Relaxed crystal structures

Nb3O2Cl5 (Pnnm), relaxed in r2SCAN+rVV10:
{"group": "Pnnm", "cell": {"a": 8.066, "b": 14.501, "c": 6.684}, "sites": [["Nb", "4g", 0.0281, 0.1352, 0], ["Nb", "8h", 0.2411, 0.24, 0.211], ["O", "8h", 0.0082, 0.7735, 0.222], ["Cl", "4e", 0, 0, 0.2423], ["Cl", "4g", 0.2098, 0.3744, 0], ["Cl", "4g", 0.2248, 0.6285, 0], ["Cl", "4g", 0.2937, 0.8594, 0], ["Cl", "4g", 0.3292, 0.1104, 0]]}

NbOClF (C2), relaxed in r2SCAN+rVV10:
{"group": "C2", "cell": {"a": 12.407, "b": 3.863, "c": 6.239, "beta": 113.6}, "sites": [["Nb", "4c", -0.0004, 0.05, 0.2333], ["O", "4c", -0.002, 0.5206, 0.2466], ["Cl", "4c", 0.1708, 0.0197, 0.1379], ["F", "4c", 0.1122, 0.0119, 0.5879]]}

TaNbO2Cl4 (C2), relaxed in r2SCAN+rVV10:
{"group": "C2", "cell": {"a": 12.946, "b": 3.839, "c": 13.354, "beta": 105.57}, "sites": [["Nb", "4c", 0, 0.046, 0.14], ["Ta", "4c", -0.0004, 0.0286, 0.3584], ["O", "4c", 0.0024, 0.5249, 0.1377], ["O", "4c", -0.0014, 0.5269, 0.3655], ["Cl", "4c", 0.1359, 0.0165, 0.0346], ["Cl", "4c", 0.1338, 0.0265, 0.5342], ["Cl", "4c", 0.1562, 0.0238, 0.2935], ["Cl", "4c", 0.1564, 0.0241, 0.7894]]}

NbOCl2 (Pmn21), relaxed in r2SCAN+rVV10:
{"group": "Pmn2_1", "cell": {"a": 12.422, "b": 6.697, "c": 3.873}, "sites": [["Nb", "2a", 0, 0.3494, 0.05], ["Nb", "2a", 0, 0.9113, 0.0489], ["O", "2a", 0, 0.3582, 0.5171], ["O", "2a", 0, 0.9017, 0.5165], ["Cl", "4b", 0.1563, 0.1308, 0.0115], ["Cl", "4b", 0.1352, 0.6298, 0.0055]]}

NbOCl2 (Pmn21), relaxed in r2SCAN:
{"group": "Pmn2_1", "cell": {"a": 13.086, "b": 6.721, "c": 3.889}, "sites": [["Nb", "2a", 0, 0.3506, 0.0504], ["Nb", "2a", 0, 0.9132, 0.05], ["O", "2a", 0, 0.3587, 0.5137], ["O", "2a", 0, 0.9049, 0.5135], ["Cl", "4b", 0.1487, 0.1321, 0.0098], ["Cl", "4b", 0.128, 0.6317, 0.0028]]}

Nb2O2Cl3F (C2), relaxed in r2SCAN+rVV10:
{"group": "C2", "cell": {"a": 12.729, "b": 3.868, "c": 12.944, "beta": 107.94}, "sites": [["Nb", "4c", -0.003, 0.035, 0.1275], ["Nb", "4c", -0.0037, 0.9779, 0.3531], ["O", "4c", -0.0024, 0.5029, 0.1207], ["O", "4c", -0.0061, 0.5074, 0.3539], ["F", "4c", 0.1049, 0.9922, 0.0336], ["Cl", "4c", 0.1376, 0.0183, 0.5381], ["Cl", "4c", 0.1563, 0.0063, 0.287], ["Cl", "4c", 0.1651, 0.0068, 0.8125]]}

NbOBrCl (C2/c), relaxed in r2SCAN:
{"group": "C2/c", "cell": {"a": 14.509, "b": 3.888, "c": 13.678, "beta": 106.74}, "sites": [["Nb", "8f", -0.0001, 0.0294, 0.1099], ["O", "8f", -0.0003, 0.4947, 0.1122], ["Br", "8f", 0.1514, -0.0001, 0.0465], ["Cl", "8f", 0.1189, 0.9833, 0.2862]]}

NbOCl2 (Fddd), relaxed in r2SCAN+rVV10:
{"group": "Fddd", "origin": 2, "cell": {"a": 7.672, "b": 13.455, "c": 27.094}, "sites": [["Nb", "32h", 0.0773, 0.2961, 0.0005], ["O", "32h", 0.0445, 0.3196, 0.4998], ["Cl", "16g", 0.125, 0.125, 0.4373], ["Cl", "16g", 0.125, 0.125, 0.5613], ["Cl", "32h", 0.0024, 0.2504, 0.3222]]}

NbOBrCl (C2), relaxed in r2SCAN:
{"group": "C2", "cell": {"a": 14.487, "b": 3.891, "c": 6.839, "beta": 106.72}, "sites": [["Nb", "4c", -0.0001, 0.05, 0.2201], ["O", "4c", -0.0003, 0.5137, 0.2266], ["Br", "4c", 0.1512, 0.01, 0.0928], ["Cl", "4c", 0.1194, 0.0029, 0.5724]]}
